Relaxed structures: amorphous SiO2/HfO2 with an oxide layer of 50% Mo and 50% Pa

Each slab has the added oxide between SiO2 below and HfO2 above. Learned potentials melted, quenched and relaxed it. DFT then relaxed only its middle, for up to 12 steps.

A slab (Hf24Mo4O118Pa4Si24), relaxed in r2SCAN:
174
Lattice="10.5 0 0 0 10.5 0 0 0 30" pbc="T T F"
O 8.751 1.072 5.033
O 0.899 1.515 5.15
O 9.747 3.645 5.241
O 7.981 8.925 5.311
O 6.188 0.344 5.511
O 9.071 6.394 5.517
O 3.649 1.097 5.565
Si 9.928 2.061 5.621
Si 7.746 10.481 5.75
O 7.373 4.471 5.889
Si 8.949 4.845 6.022
Si 2.13 1.106 6.148
Si 8.864 7.868 6.192
O 10.311 8.581 6.271
Si 5.07 1.144 6.363
O 5.533 2.681 6.529
O 1.906 10.106 6.725
Si 6.373 3.944 7.04
O 9.815 1.931 7.25
O 2.064 2.247 7.282
O 8.029 0.079 7.356
O 5.334 5.141 7.381
Si 0.784 9.171 7.408
O 9.45 4.824 7.579
O 8.181 7.773 7.677
O 4.922 0.519 7.863
O 1.421 7.861 8.094
Si 9.256 0.728 8.189
O 7.304 3.575 8.334
O 10.433 10.126 8.42
O 3.167 4.187 8.53
Si 4.35 5.271 8.649
Si 2.384 2.801 8.745
O 3.718 6.763 8.729
Si 8.461 4.581 8.839
Si 2.686 7.913 9.166
O 3.325 9.409 9.207
Si 4.162 0.307 9.259
O 7.786 5.946 9.315
Si 8.146 7.501 9.262
O 3.235 1.624 9.506
O 8.731 1.271 9.592
O 1.048 2.969 9.635
O 9.205 4.025 10.102
O 5.047 4.839 10.081
O 9.511 7.917 10.1
O 6.981 8.234 10.135
O 5.293 0.241 10.402
O 2.203 7.54 10.648
Si 0.033 3.476 10.781
Si 8.918 1.112 11.189
O 9.845 10.305 11.428
Si 4.755 4.083 11.504
Si 9.719 8.699 11.521
O 5.356 2.583 11.56
O 0.676 4.661 11.638
Si 5.781 1.035 11.729
O 9.924 2.285 11.732
Si 6.992 7.91 11.741
O 7.431 0.985 11.835
O 3.176 4.073 11.836
O 7.376 6.353 11.973
Si 2.044 7.738 12.245
O 0.48 8.221 12.399
O 5.609 8.297 12.397
O 8.332 8.61 12.402
Si 1.937 4.722 12.672
O 5.449 4.902 12.712
O 3.088 8.844 12.801
O 5.052 0.262 12.964
O 2.228 6.301 12.974
Si 4.608 9.214 13.325
O 8.458 4.328 13.41
Mo 7.085 5.34 13.525
O 1.497 3.841 13.94
O 8.79 1.707 14.449
O 7.175 6.679 14.686
Pa 9.205 10.053 14.835
O 4.777 8.806 14.855
Pa 10.232 3.021 14.969
O 6.273 4.196 14.974
O 0.513 0.564 15.098
O 7.301 9.496 15.058
O 9.966 7.953 15.397
O 9.855 4.872 15.679
Hf 6.244 8.207 16.147
O 5.233 1.05 16.507
O 5.173 6.427 16.47
O 2.687 0.117 16.58
Mo 6.076 4.901 16.613
O 9.281 10.487 16.855
O 0.579 2.487 16.967
Pa 9.983 6.703 16.975
O 7.938 2.875 17.169
O 7.624 5.425 17.185
Hf 0.697 0.246 17.262
O 7.942 7.996 17.415
Mo 4.173 0.22 17.504
O 5.042 3.79 17.539
O 5.103 9.084 17.696
O 0.904 5.324 17.801
O 0.737 8.711 17.762
O 3.921 1.407 18.905
Mo 8.018 3.007 18.861
Pa 0.92 3.456 18.89
O 1.212 1.056 19.081
O 9.332 4.361 19.161
O 6.536 1.856 19.332
O 9.372 1.865 19.28
O 9.827 6.99 19.263
O 2.97 9.558 19.261
O 2.934 4.007 19.36
O 6.269 7.045 19.432
Hf 8.065 8.243 19.441
O 6.665 4.277 19.465
O 2.919 7.083 19.545
Hf 4.841 3.258 19.584
Hf 1.189 8.408 19.754
Hf 4.664 8.382 19.867
O 9.604 9.511 19.944
O 6.65 9.561 19.914
Hf 2.813 0.586 20.767
O 0.971 4.643 20.76
Hf 10.085 0.699 20.913
Hf 2.819 5.663 20.914
Hf 6.287 0.666 20.999
O 4.671 4.69 21.018
Hf 6.467 5.736 20.99
Hf 9.728 5.723 20.97
O 1.277 9.845 21.191
O 4.531 9.949 21.17
O 4.638 1.995 21.294
O 8.141 7.244 21.309
O 8.159 1.41 21.448
O 1.193 1.956 21.377
O 8.145 4.69 21.44
O 1.075 7.085 21.378
O 4.65 7.157 21.46
O 2.889 0.735 23.049
O 6.393 0.734 23.049
O 9.887 0.74 23.051
O 2.887 5.983 23.053
O 6.388 5.985 23.051
O 9.895 5.991 23.056
O 2.89 3.261 23.246
O 6.392 3.261 23.245
O 9.89 3.268 23.242
O 2.89 8.51 23.248
O 6.392 8.511 23.246
O 9.892 8.516 23.245
Hf 1.138 2.15 23.531
Hf 4.64 2.148 23.533
Hf 8.142 2.148 23.535
Hf 1.14 7.398 23.54
Hf 4.64 7.397 23.537
Hf 8.142 7.399 23.535
Hf 2.889 4.732 24.637
Hf 6.391 4.732 24.635
Hf 9.891 4.734 24.637
Hf 2.891 9.984 24.633
Hf 6.392 9.983 24.634
Hf 9.891 9.986 24.635
O 1.139 0.778 25.004
O 4.64 0.776 25.006
O 8.139 0.777 25.01
O 1.14 6.027 25.016
O 4.639 6.025 25.009
O 8.138 6.026 25.007
O 1.138 3.584 25.061
O 4.641 3.584 25.059
O 8.142 3.585 25.062
O 1.14 8.838 25.064
O 4.641 8.835 25.06
O 8.142 8.835 25.062

A slab (Hf24Mo4O118Pa4Si24), relaxed in r2SCAN:
174
Lattice="10.5 0 0 0 10.5 0 0 0 31" pbc="T T F"
O 8.5 3.417 5.16
O 6.526 1.433 5.679
Si 7.221 2.867 6.08
O 3.839 0.305 6.248
O 5.876 3.805 6.293
Si 9.366 3.855 6.55
Si 5.399 0.698 6.645
O 9.153 5.465 6.702
O 0.466 3.497 6.77
O 6.089 9.77 6.913
O 1.533 9.385 7.099
Si 2.679 0.043 7.396
O 8.234 2.994 7.432
O 3.312 3.668 7.393
O 7.688 7.738 7.49
O 1.906 1.447 7.628
Si 4.943 3.433 7.604
Si 1.785 3.06 7.695
O 5.182 1.82 7.835
Si 8.811 6.591 7.823
O 10.291 7.312 8.015
Si 6.584 8.789 8.08
Si 1.046 8.331 8.278
O 2.461 7.602 8.722
O 5.242 8.067 8.703
O 3.459 9.999 8.742
O 5.672 4.279 8.783
O 8.081 5.749 9.021
O 7.314 9.8 9.129
O 1.367 3.552 9.191
Si 3.756 8.474 9.274
O 0.505 9.265 9.492
Si 6.851 4.93 9.726
O 7.436 3.672 10.558
O 8.025 1.151 10.725
Si 1.651 4.223 10.666
O 1.372 5.855 10.677
Si 7.817 10.046 10.668
O 6.237 5.989 10.793
O 3.482 7.922 10.781
Si 0.201 9.438 11.039
O 5.458 1.895 11.07
O 9.113 9.199 11.12
Si 7.027 2.296 11.266
O 3.178 4.223 11.317
Si 2.157 7.142 11.432
O 0.461 0.46 11.489
O 2.796 1.564 11.451
O 0.81 3.193 11.647
O 1.08 8.306 11.798
O 6.808 9.637 11.836
Si 4.276 1.191 11.941
O 4.351 10.065 11.889
Si 1.306 1.693 12.094
Si 6.174 6.213 12.41
Si 3.545 4.998 12.701
O 2.865 6.458 12.714
O 5.458 7.63 12.718
Si 5.513 9.221 12.679
O 7.272 2.462 12.875
O 5.128 5.066 12.954
O 7.575 6.103 13.166
O 4.469 1.622 13.495
O 1.236 1.5 13.695
O 0.278 6.406 13.74
O 2.853 4.239 13.989
O 5.461 9.784 14.204
Mo 8.066 2.76 14.515
O 9.246 4.039 14.462
Pa 9.185 6.425 14.634
Si 4.505 0.509 14.703
O 2.992 10.468 14.917
O 8.854 1.364 15.044
O 8.857 8.579 14.97
Si 1.555 0.706 15.085
O 0.5 10.063 15.498
O 6.879 3.192 15.761
Mo 2.576 4.681 15.75
O 5.097 1.206 16
O 2.956 6.35 16.07
Si 9.87 9.092 16.098
O 0.888 4.369 16.151
O 1.61 1.806 16.259
O 7.883 6.129 16.407
O 3.799 3.745 16.595
O 0.064 7.684 16.637
Hf 5.505 2.611 17.266
O 5.732 7.384 17.404
O 9.238 9.56 17.558
Hf 0.632 2.754 17.673
O 3.991 9.598 17.76
O 6.289 4.534 17.923
Mo 6.929 6.188 17.957
Pa 3.456 7.62 18.067
O 9.421 1.909 18.268
O 6.64 1.207 18.378
O 4.214 1.922 18.649
O 1.461 4.156 18.649
O 8.794 6.201 18.685
Hf 10.248 7.665 18.672
O 1.564 6.799 18.797
O 4.134 5.926 18.952
O 1.513 1.466 19.067
Pa 8.443 0.385 19.294
O 1.211 9.314 19.436
Pa 4.833 0.178 19.477
O 6.757 6.641 19.847
O 3.985 8.543 20.006
O 9.239 8.83 20.048
O 6.671 9.677 20.146
O 9.949 4.032 20.332
Mo 1.374 0.323 20.379
Hf 1.402 5.097 20.385
O 3.185 3.867 20.572
O 6.603 4.343 20.609
Hf 8.41 5.469 20.672
O 10.391 6.607 20.746
Hf 4.712 5.36 20.789
O 10.14 0.691 20.864
O 3.119 0.386 20.989
O 8.085 1.816 21.036
O 5.165 1.671 21.315
O 2.783 6.337 21.32
Hf 6.631 8.287 21.765
Hf 3.335 2.479 21.92
Hf 10.09 2.745 21.863
Hf 6.661 2.87 21.922
Hf 3.317 8.157 21.89
Hf 9.879 8.22 21.889
O 1.422 1.702 21.962
O 5.121 6.893 21.993
O 8.208 6.905 22.035
O 1.345 9.081 22.165
O 1.118 4.181 22.304
O 4.843 3.989 22.444
O 8.441 4.068 22.407
O 4.945 9.377 22.39
O 8.3 9.414 22.423
O 3.112 2.913 24.016
O 6.608 2.916 24.019
O 10.114 2.92 24.015
O 3.113 8.164 24.008
O 6.613 8.168 24.012
O 10.113 8.17 24.016
O 3.114 0.191 24.21
O 6.615 0.196 24.205
O 10.114 0.196 24.202
O 3.112 5.438 24.204
O 6.614 5.443 24.206
O 10.112 5.447 24.213
Hf 1.36 4.328 24.498
Hf 4.863 4.324 24.497
Hf 8.364 4.33 24.5
Hf 1.363 9.578 24.494
Hf 4.865 9.578 24.494
Hf 8.364 9.579 24.494
Hf 3.114 1.661 25.601
Hf 6.614 1.661 25.6
Hf 10.115 1.663 25.596
Hf 3.114 6.912 25.591
Hf 6.614 6.914 25.595
Hf 10.114 6.917 25.601
O 1.362 0.513 26.023
O 4.866 0.515 26.022
O 8.364 0.513 26.022
O 1.359 2.955 25.973
O 4.859 2.957 25.977
O 8.365 2.955 25.97
O 1.365 5.766 26.024
O 4.863 5.765 26.018
O 8.361 5.767 26.029
O 1.365 8.207 25.967
O 4.862 8.206 25.966
O 8.363 8.209 25.968

A slab (Hf24Mo4O118Pa4Si24), relaxed in r2SCAN:
174
Lattice="10.5 0 0 0 10.5 0 0 0 30" pbc="T T F"
O 1.021 2.878 5.28
O 8.848 3.365 5.26
O 9.662 0.844 5.411
O 3.728 3.622 5.446
O 8.934 8.699 5.408
O 1.872 5.429 5.467
O 8.555 5.945 5.49
O 5.6 1.878 5.748
O 6.349 4.383 5.742
Si 10.038 2.383 5.8
Si 2.183 3.877 5.876
Si 7.954 4.515 6.006
O 3.03 7.819 6.094
Si 8.817 10.15 6.143
Si 5.149 3.364 6.194
Si 9.135 7.288 6.209
O 4.617 9.996 6.263
O 7.244 10.468 6.259
Si 1.817 6.752 6.422
O 0.26 7.228 6.387
Si 5.798 0.552 6.639
Si 4.233 8.568 6.929
O 5.679 7.827 7.124
O 10.024 2.492 7.428
O 2.139 3.711 7.497
O 8.171 4.303 7.622
O 8.223 7.359 7.568
O 9.385 9.998 7.644
O 4.959 3.397 7.822
O 2.187 6.271 7.934
O 5.723 0.973 8.221
Si 6.803 7.678 8.293
Si 9.48 3.697 8.37
O 3.749 8.803 8.443
O 1.15 9.013 8.441
O 0.044 4.913 8.473
Si 1.66 4.864 8.529
Si 10.202 9.527 8.925
Si 5.29 2.333 8.989
O 6.393 6.271 9.017
O 6.891 8.815 9.439
Si 2.499 9.101 9.369
O 6.574 2.775 9.803
O 9.399 8.407 9.777
O 9.052 3.351 9.906
O 4.067 2.118 10.03
O 2.092 4.61 10.037
O 2.722 0.008 10.091
O 10.488 0.181 10.069
O 4.631 4.751 10.507
Si 5.884 5.788 10.458
O 2.597 8.038 10.573
Si 8.04 8.8 10.595
Si 7.66 3.452 10.756
Si 3.723 0.855 11.007
O 7.145 4.972 11.117
O 5.21 7.149 11.083
Si 3.167 4.752 11.22
O 8.24 10.342 11.179
O 5.171 0.236 11.469
Si 9.887 0.031 11.583
Si 3.695 7.478 11.593
O 7.893 7.834 11.871
O 7.682 2.575 12.119
O 2.998 6.118 12.071
O 2.874 3.682 12.34
O 2.937 1.179 12.399
O 10.293 9.184 12.409
O 10.217 1.325 12.511
O 4.005 8.45 12.877
Pa 6.486 0.964 13.001
Si 3.339 2.487 13.289
O 4.975 2.463 13.385
O 5.484 6.096 13.674
Pa 9.031 8.011 13.76
O 8.337 10.477 13.78
Mo 5.228 7.72 14.1
Mo 9.374 1.669 14.184
O 8.398 6.046 14.24
O 9.416 3.447 14.323
O 6.828 8.433 14.329
O 5.289 0.067 14.717
O 7.467 2.022 14.698
O 2.535 2.639 14.694
Pa 7.417 4.35 15.118
O 10.334 7.671 15.301
O 10.283 1.097 15.473
O 3.565 4.858 15.631
O 4.391 7.766 15.636
O 0.973 4.76 15.71
Si 2.334 3.824 15.822
O 6.148 5.487 16.192
O 5.369 2.408 16.329
Mo 5.313 0.712 16.403
O 8.096 3.807 16.911
Hf 4.351 6.085 16.888
Pa 0.362 6.28 17.022
O 3.754 0.232 17.116
O 8.52 6.845 17.174
O 6.756 0.043 17.296
O 2.325 3.305 17.334
O 2.482 6.981 17.325
O 6.012 7.749 17.711
Mo 7.464 7.296 18.495
O 0.213 7.604 18.567
O 9.763 4.977 18.664
O 9.27 1.922 18.837
O 4.326 5.266 18.752
O 6.777 2.114 18.938
Hf 7.875 0.439 19.011
O 4.088 2.024 19.041
Hf 8.067 3.735 18.989
O 7.059 5.539 18.984
O 3.937 8.886 18.999
O 8.392 8.887 19.022
Hf 2.957 0.266 19.062
O 1.745 5.497 19.178
Hf 2.637 3.599 19.296
O 1.568 1.67 19.398
Hf 2.39 7.512 19.384
O 1.473 9.46 19.632
O 6.419 0.08 20.383
O 6.401 7.392 20.356
Hf 10.177 8.676 20.381
Hf 10.437 2.042 20.47
Hf 5.407 2.083 20.483
Hf 0.11 5.451 20.469
Hf 5.405 5.487 20.451
Hf 5.176 8.935 20.548
O 6.496 3.809 20.649
O 9.338 0.157 20.778
O 1.162 3.679 20.754
O 3.865 0.194 20.917
O 3.962 3.747 20.93
O 9.134 3.663 20.854
O 9.094 7.016 20.864
O 3.872 7.137 20.904
O 1.109 7.237 20.94
O 5.02 1.916 22.577
O 10.267 1.913 22.558
O 5.018 5.414 22.577
O 10.268 5.408 22.562
O 5.021 8.91 22.576
O 10.268 8.913 22.56
O 2.492 1.912 22.765
O 7.739 1.909 22.761
O 2.494 5.408 22.767
O 7.739 5.41 22.755
O 2.495 8.913 22.766
O 7.74 8.909 22.752
Hf 8.856 0.159 23.038
Hf 8.857 3.66 23.04
Hf 8.858 7.159 23.039
Hf 3.609 0.162 23.059
Hf 3.61 3.66 23.063
Hf 3.611 7.161 23.06
Hf 1.016 1.909 24.148
Hf 1.02 5.407 24.149
Hf 1.019 8.91 24.147
Hf 6.275 1.908 24.159
Hf 6.276 5.409 24.156
Hf 6.277 8.907 24.154
O 4.979 0.162 24.531
O 10.224 0.165 24.513
O 4.981 3.664 24.536
O 10.225 3.659 24.515
O 4.98 7.161 24.536
O 10.226 7.16 24.514
O 2.165 0.16 24.58
O 7.423 0.154 24.573
O 2.167 3.657 24.584
O 7.423 3.66 24.572
O 2.166 7.16 24.576
O 7.424 7.159 24.57

A slab (Hf24Mo4O118Pa4Si24), relaxed in r2SCAN:
174
Lattice="10.5 0 0 0 10.5 0 0 0 30" pbc="T T F"
O 0.058 4.29 5.048
O 0.013 8.662 5.04
O 8.322 10.027 5.119
O 9.067 2.102 5.156
O 1.52 6.485 5.29
O 8.272 7.332 5.313
O 6.614 1.457 5.437
O 2.605 4.09 5.413
O 2.578 8.879 5.379
O 8.034 4.657 5.51
Si 9.26 3.594 5.717
Si 9.034 8.709 5.689
Si 8.101 0.973 5.792
Si 1.323 4.971 5.787
Si 1.286 8.006 5.768
O 4.821 10.1 5.803
O 4.25 2.17 5.897
O 4.728 7.453 5.934
O 4.949 4.838 6.235
Si 3.943 8.838 6.23
Si 5.319 1.043 6.293
Si 3.852 3.66 6.325
Si 8.076 6.075 6.317
Si 5.199 6.271 6.94
O 6.773 6.34 7.201
O 9.481 3.463 7.334
O 9.126 8.83 7.314
O 8.233 0.871 7.415
O 1.112 4.947 7.415
O 9.29 6.03 7.398
O 1.049 8.034 7.38
O 3.565 8.89 7.809
O 5.707 0.946 7.883
O 3.523 3.583 7.885
Si 10.117 4.784 8.038
Si 10.39 8.672 8.316
O 4.507 6.543 8.387
Si 7.152 0.854 8.634
O 1.491 1.993 8.662
O 0.251 10.172 8.771
Si 4.197 7.994 9.013
Si 2.429 3.279 9.158
O 7.352 2.356 9.289
O 9.201 4.523 9.44
O 10.208 7.686 9.531
O 1.216 4.444 9.64
Si 0.82 0.866 9.665
O 7.395 10.23 9.739
O 5.576 8.442 9.775
Si 7.934 3.672 10.007
O 2.996 7.78 10.05
O 6.672 4.738 10.265
O 10.127 1.61 10.466
O 3.094 2.944 10.598
Si 6.839 9.006 10.643
O 1.747 0.124 10.835
O 8.094 8.006 10.986
Si 0.729 5.009 11.145
Si 9.702 7.661 11.056
O 10.029 6.107 11.412
O 8.358 3.24 11.511
Si 2.995 7.087 11.505
O 2.05 5.821 11.59
Si 9.751 2.467 11.802
O 4.502 6.507 11.795
Mo 5.854 5.225 11.851
O 0.06 8.801 11.871
O 0.43 3.616 11.953
O 6.334 9.449 12.109
Si 1.497 9.586 12.121
O 4.478 0.784 12.164
O 2.564 8.338 12.436
O 5.379 3.807 12.641
Pa 3.008 2.179 12.804
O 6.996 6.053 12.826
O 9.611 1.502 13.042
Si 5.534 0.026 13.117
O 1.864 0.043 13.366
O 2.891 4.164 13.511
O 6.641 1.005 13.768
O 0.615 5.606 13.854
O 8.352 9.347 14.245
O 4.965 9.464 14.232
Hf 8.44 0.864 14.538
O 1.18 2.669 14.462
Pa 6.779 7.942 14.525
O 3.94 1.822 14.55
O 8.167 4.17 14.745
Mo 1.623 4.647 14.808
O 8.672 6.831 14.893
O 0.887 8.222 15.058
O 5.64 6.507 15.258
Pa 2.604 9.236 15.444
O 0.21 0.265 15.454
O 2.671 5.807 15.625
O 9.416 2.339 15.892
Mo 8.824 5.268 15.856
Mo 0.586 1.922 16.126
O 0.035 4.679 16.145
O 8.232 0.219 16.413
O 2.53 0.681 16.508
O 3.727 8.012 16.468
Pa 9.769 8.79 16.454
Hf 4.035 2.186 16.575
O 2.122 3.307 16.582
O 4.824 3.977 16.595
O 7.214 8.377 16.587
Hf 4.37 5.87 16.841
O 7.668 5.25 17.222
O 9.427 7.047 17.326
O 1.187 9.23 17.427
O 5.419 1.05 17.477
O 0.657 1.861 17.981
Hf 7.225 10.495 18.084
Hf 7.3 7.154 18.227
O 3.071 5.291 18.35
Hf 1.951 0.184 18.623
O 5.487 6.228 18.56
O 9.064 9.483 18.584
O 3.288 2.093 18.738
Hf 1.809 3.753 18.702
O 7.328 1.654 19.02
O 3.588 9.778 18.976
O 0.079 4.449 19.132
O 6.374 8.818 19.055
Hf 5.437 1.947 19.499
O 8.526 7.16 19.733
Hf 4.213 5.402 20.134
O 5.342 3.718 20.349
Hf 4.721 9 20.339
O 0.947 10.193 20.312
Hf 9.361 5.416 20.387
Hf 9.87 8.826 20.409
O 5.623 0.388 20.643
O 2.535 4.229 20.611
O 3.784 7.237 20.727
O 0.486 7.285 20.772
O 7.882 4.234 20.87
O 8.478 1.34 21.754
O 0.666 1.962 21.86
O 3.517 9.699 21.863
O 0.205 5.132 21.973
O 8.517 6.295 22.045
O 8.689 9.126 22.101
O 5.1 5.51 22.161
O 6.004 8.884 22.242
Hf 1.893 0.333 22.442
Hf 1.607 3.678 22.407
Hf 6.592 3.991 22.427
Hf 7.034 0.229 22.51
O 5.897 2.069 22.582
Hf 1.499 6.94 22.664
O 1.041 8.909 22.778
O 2.92 2.229 22.934
Hf 7.171 7.413 23.189
Hf 9.591 1.914 23.352
O 2.535 5.135 23.413
O 8.225 3.409 23.474
Hf 9.38 5.222 23.57
Hf 4.379 9.049 23.645
Hf 9.764 9.193 23.811
O 7.102 5.485 23.876
O 3.083 7.463 23.871
O 8.414 0.371 24.018
O 0.412 0.465 23.963
Hf 4.506 1.82 24.015
O 0.187 3.603 23.995
Hf 4.39 5.722 23.976
O 5.698 0.13 24.136
O 10.463 6.882 24.055
O 3.184 0.112 24.175
O 5.468 7.435 24.409
O 4.837 3.77 24.49
O 8.23 8.171 24.582

A slab (Hf24Mo4O118Pa4Si24), relaxed in r2SCAN:
174
Lattice="10.5 0 0 0 10.5 0 0 0 30" pbc="T T F"
O 4.976 3.59 5.14
O 7.311 4.863 5.192
O 5.118 6.359 5.201
O 5.819 0.955 5.342
O 6.064 8.851 5.253
O 8.697 2.614 5.446
O 8.28 0.032 5.473
O 0.345 1.408 5.519
O 3.318 1.573 5.619
Si 5.746 4.946 5.657
Si 4.845 2.131 5.892
O 9.864 5.05 5.95
Si 5.002 7.804 5.93
O 3.46 8.271 5.856
Si 6.719 10.214 5.877
Si 9.296 1.217 6.022
Si 8.514 4.124 6.004
Si 1.825 1.175 6.197
O 1.703 10.051 6.202
O 1.164 7.209 6.407
Si 2.095 8.552 6.682
Si 0.31 5.913 6.981
O 5.679 4.941 7.289
O 5.481 2.404 7.402
O 1.847 2.175 7.485
O 7.958 3.794 7.501
O 5.318 7.782 7.53
O 6.62 9.999 7.515
O 9.252 0.925 7.652
O 1.253 4.799 7.714
Si 6.4 3.652 7.973
O 9.771 6.56 8.007
O 2.117 8.838 8.281
Si 1.799 3.466 8.463
Si 5.643 9.071 8.464
O 8.858 8.914 8.681
O 4.357 10.012 8.781
Si 8.887 0.042 9.002
O 3.301 3.797 9
Si 9.595 7.556 9.293
O 5.975 3.743 9.546
Si 3.019 9.413 9.45
O 0.821 3.126 9.677
O 7.496 0.326 9.838
O 6.238 8.586 9.862
Si 4.448 3.593 10.129
O 0.527 7.73 10.106
O 9.931 0.422 10.203
O 2.278 0.023 10.368
O 8.619 6.913 10.429
O 3.201 8.098 10.378
O 4.296 2.073 10.684
Si 6.823 9.726 10.857
O 10.246 5.101 11.046
Si 0.42 3.659 11.14
Si 1.811 7.648 11.122
O 4.168 4.598 11.376
O 5.597 10.483 11.607
Si 9.755 1.066 11.713
O 9.778 2.68 11.682
Si 9.2 6.119 11.725
O 2.109 6.233 11.758
Si 4.586 1.158 11.948
O 7.676 8.986 11.995
Si 1.915 10.356 11.955
O 1.762 3.704 12.058
Si 2.85 4.908 12.298
O 1.65 8.795 12.278
O 0.652 0.673 12.459
O 8.045 5.2 12.497
O 8.499 0.687 12.594
O 3.24 0.512 12.682
O 9.919 7.003 12.865
O 5.042 2.024 13.245
Mo 7.708 9.791 13.792
O 3.17 5.067 13.855
O 6.241 9.023 14.138
Mo 7.73 4.82 14.292
O 8.993 8.921 14.728
O 7.389 0.74 14.838
Mo 3.987 1.546 14.759
O 6.087 5.168 14.792
Hf 10.371 7.348 14.79
O 2.614 2.567 15.027
O 8.124 3.277 14.999
O 0.562 5.479 15.078
O 8.596 6.032 15.175
O 1.671 8.119 15.188
O 3.64 10.408 15.361
O 5.195 2.115 15.845
Pa 2.304 4.907 15.853
O 4.165 4.499 16.504
O 4.445 7.174 16.47
Hf 7.152 1.667 16.598
O 7.202 7.811 16.654
Pa 2.979 8.727 16.742
Pa 5.775 5.695 17.046
O 9.905 7.658 16.982
O 8.7 10.47 16.979
O 6.069 0.222 17.279
O 6.569 3.672 17.274
Mo 8.469 8.768 17.378
O 1.434 3.87 17.502
O 1.997 6.956 17.548
O 1.621 10.035 17.599
O 7.538 1.836 18.818
O 4.387 9.218 18.876
O 4.663 4.995 18.957
O 7.112 5.41 19.013
O 9.916 5.387 18.981
Hf 0.603 7.095 18.971
O 7.394 8.9 18.952
O 9.815 8.905 19.06
Hf 6.015 0.021 19.215
O 4.903 1.833 19.207
O 10.413 1.839 19.232
Hf 6.166 3.466 19.319
Hf 0.775 3.83 19.34
Hf 0.761 10.449 19.363
O 1.768 5.689 19.938
O 1.708 8.52 19.944
O 2.357 0.392 20.439
O 2.417 3.337 20.387
Hf 8.791 1.822 20.585
Hf 3.59 5.255 20.602
Pa 8.441 5.519 20.638
Hf 3.514 8.934 20.643
O 7.502 0.174 20.78
Hf 3.663 1.854 20.761
O 7.505 3.464 20.818
Hf 8.555 8.895 20.757
O 9.992 7.178 21.047
O 10.041 0.058 21.14
O 10.027 3.628 21.116
O 4.307 7.108 21.075
O 7.419 7.266 21.082
O 4.826 0.041 21.159
O 4.87 3.627 21.176
O 3.633 1.867 22.822
O 8.884 1.863 22.822
O 3.636 5.36 22.817
O 8.883 5.365 22.817
O 3.633 8.876 22.814
O 8.882 8.875 22.813
O 0.909 1.865 23.021
O 6.159 1.862 23.011
O 0.906 5.362 23.014
O 6.157 5.358 23.018
O 0.906 8.867 23.011
O 6.156 8.861 23.014
Hf 5.04 0.112 23.303
Hf 10.29 0.115 23.306
Hf 5.04 3.609 23.308
Hf 10.292 3.612 23.309
Hf 5.046 7.11 23.304
Hf 10.293 7.115 23.301
Hf 2.377 1.863 24.408
Hf 7.624 1.859 24.404
Hf 2.378 5.362 24.4
Hf 7.628 5.359 24.402
Hf 2.377 8.867 24.398
Hf 7.629 8.864 24.4
O 1.224 0.112 24.832
O 3.666 0.115 24.776
O 6.473 0.112 24.829
O 8.915 0.112 24.778
O 1.228 3.616 24.835
O 3.668 3.614 24.78
O 6.476 3.608 24.833
O 8.916 3.614 24.777
O 1.231 7.115 24.823
O 3.67 7.116 24.77
O 6.481 7.11 24.829
O 8.92 7.116 24.77
